Relaxed point defects in MoWO6 (P21)

Each is one defect in a periodic cell, named by the atoms that it adds and removes. Nearby atoms may have rearranged, and its site needn't be the most stable one. Unless it was free, the lattice is the bulk crystal's, which may come from another functional.

One O vacancy (Mo8O47W8), relaxed in r2SCAN:
63
Lattice="7.3584 -7.5089 0.0109 0 -15.0178 0 -7.219 0 -7.7413" pbc="T T T"
O -5.655 -15.529 -7.636
O -3.363 -16.936 -7.545
Mo 0.131 -15.085 -7.493
O 0.32 -13.165 -7.478
O -5.427 -11.029 -7.46
O -3.343 -9.479 -7.503
O -5.337 -7.762 -7.489
Mo -3.649 -11.472 -7.424
Mo -3.56 -3.956 -7.411
O -5.363 -3.682 -7.37
O 0.363 -20.496 -7.322
Mo 0.14 -7.22 -7.326
O -0.14 -10.656 -5.943
O -0.171 -18.323 -5.764
O -0.166 -15.231 -5.815
O -3.458 -14.844 -5.847
O -3.213 -7.347 -5.816
O -3.399 -11.564 -5.718
O -3.235 -3.986 -5.711
O -0.148 -7.548 -5.627
O 1.918 -14.732 -4.165
O -0.143 -12.973 -4.243
O 1.903 -11.356 -4.17
W 0.073 -10.955 -4.18
W 0.051 -18.429 -4.055
W -3.617 -15.09 -4.124
O -3.771 -9.386 -4.098
W -3.6 -7.593 -4.126
O -3.78 -1.864 -4.072
O 1.883 -18.863 -4.003
O 1.904 -7.221 -3.997
O -0.162 -5.439 -3.897
O -1.77 -15.083 -3.662
O -1.763 -10.998 -3.686
O 3.897 -20.645 -3.565
O 0.283 -16.687 -3.623
W 0.073 -14.68 -3.631
O 3.9 -13.132 -3.595
W 3.736 -11.339 -3.553
O 0.279 -9.265 -3.642
W 0.045 -7.194 -3.565
W 3.732 -18.853 -3.54
O -1.786 -7.613 -3.514
O -1.78 -3.448 -3.526
O 3.39 -15.271 -1.958
O 0.29 -11.449 -2.032
O 0.287 -14.414 -1.942
O 3.411 -11.099 -1.86
O 3.551 -7.763 -1.901
O 3.507 -18.59 -1.835
O 0.302 -7.162 -1.832
O 0.259 -3.625 -1.751
Mo -0.028 -11.145 -0.363
O -0.174 -9.345 -0.389
Mo 3.691 -15.212 -0.254
O 5.459 -14.858 -0.269
O 5.771 -7.712 -0.268
O 5.555 -18.969 -0.227
Mo 3.678 -7.749 -0.182
O 3.331 -13.217 -0.113
O 5.492 -11.529 -0.148
O 3.6 -5.716 -0.078
Mo -0.04 -3.945 -0.082
